Relaxed structures from a DFT study of F on C's site in TaC (Fm-3m)

They can include metastable forms and reference structures, such as a clean host or a free molecule. Learned potentials proposed many of the starting structures, and made any amorphous part.

A periodic cell (C63FTa64), relaxed in PBEsol:
128
Lattice="0 8.8778 8.8778 8.8778 0 8.8778 8.8778 8.8778 0" pbc="T T T"
Ta 0.032 0.031 0.031
Ta 4.406 4.405 0.031
F 2.22 2.218 2.215
C 4.419 4.418 2.218
Ta 6.658 4.446 2.218
Ta 4.447 6.657 2.218
C 6.658 6.657 2.218
Ta 8.869 6.657 2.218
Ta 6.658 8.869 2.218
C 8.897 8.897 2.218
Ta 4.406 0.031 4.405
C 4.419 2.218 4.418
Ta 6.658 2.218 4.446
Ta 0.032 4.405 4.405
C 2.219 4.418 4.418
Ta 4.406 4.405 4.405
C 6.658 4.441 4.441
Ta 2.219 6.657 4.446
C 4.442 6.657 4.441
Ta 6.658 6.657 4.444
C 8.874 6.658 4.441
Ta 11.097 6.657 4.446
C 6.658 8.874 4.441
Ta 8.91 8.909 4.405
C 11.097 8.897 4.418
Ta 6.658 11.096 4.446
C 8.897 11.096 4.418
Ta 11.097 11.096 4.651
Ta 4.447 2.218 6.657
C 6.658 2.218 6.657
Ta 8.87 2.218 6.657
Ta 2.219 4.446 6.657
C 4.442 4.441 6.657
Ta 6.658 4.444 6.657
C 8.874 4.441 6.657
Ta 11.097 4.446 6.657
C 2.219 6.657 6.657
Ta 4.445 6.657 6.657
C 6.658 6.657 6.657
Ta 8.871 6.657 6.657
C 11.097 6.657 6.657
Ta 2.219 8.869 6.657
C 4.442 8.874 6.657
Ta 6.658 8.87 6.657
C 8.874 8.874 6.657
Ta 11.097 8.869 6.657
C 13.319 8.874 6.657
Ta 4.446 11.096 6.657
C 6.658 11.096 6.657
Ta 8.869 11.096 6.657
C 11.097 11.096 6.69
C 8.874 13.319 6.657
Ta 11.097 11.096 8.826
Ta 6.658 2.218 8.869
C 8.897 2.218 8.896
C 6.658 4.441 8.874
Ta 8.91 4.405 8.909
C 11.097 4.418 8.897
Ta 2.219 6.657 8.869
C 4.442 6.658 8.873
Ta 6.658 6.658 8.87
C 8.874 6.657 8.874
Ta 11.097 6.657 8.869
C 13.319 6.657 8.873
C 2.219 8.897 8.897
Ta 4.406 8.909 8.909
C 6.658 8.874 8.873
Ta 8.897 8.896 8.896
C 11.097 8.881 8.88
Ta 13.297 8.896 8.896
C 15.536 8.874 8.874
C 4.418 11.096 8.897
Ta 6.658 11.096 8.869
C 8.881 11.096 8.88
C 13.312 11.096 8.88
C 6.658 13.319 8.874
Ta 8.896 13.297 8.896
C 11.097 13.312 8.88
Ta 13.297 13.297 8.896
C 8.874 15.535 8.874
Ta 6.658 4.446 11.096
C 8.897 4.418 11.096
Ta 11.097 4.652 11.096
Ta 4.447 6.657 11.096
C 6.658 6.657 11.096
Ta 8.869 6.657 11.096
C 11.097 6.691 11.096
Ta 11.097 8.826 11.096
C 4.419 8.897 11.096
Ta 6.658 8.869 11.096
C 8.881 8.881 11.096
C 13.313 8.881 11.096
Ta 4.652 11.096 11.096
C 6.692 11.096 11.096
Ta 8.827 11.096 11.096
C 11.097 11.096 11.096
Ta 13.367 11.096 11.096
C 15.502 11.096 11.096
Ta 17.542 11.096 11.096
C 8.881 13.312 11.096
C 13.313 13.312 11.096
Ta 11.097 13.366 11.096
C 11.097 15.501 11.096
Ta 11.097 17.541 11.096
C 8.874 6.657 13.319
C 6.658 8.874 13.319
Ta 8.897 8.896 13.296
C 11.097 8.88 13.312
Ta 13.297 8.896 13.296
C 8.881 11.096 13.312
C 13.313 11.096 13.312
Ta 8.897 13.296 13.296
C 11.097 13.312 13.312
Ta 13.297 13.296 13.296
C 15.536 13.319 13.319
C 13.319 15.535 13.319
Ta 15.536 15.535 13.322
Ta 11.097 11.096 13.365
C 8.874 8.874 15.535
C 11.097 11.096 15.5
C 13.319 13.319 15.535
Ta 15.536 13.322 15.535
Ta 13.323 15.535 15.535
C 15.536 15.535 15.535
Ta 17.749 15.535 15.535
Ta 15.536 17.748 15.535
Ta 11.097 11.096 17.54
Ta 15.536 15.535 17.748
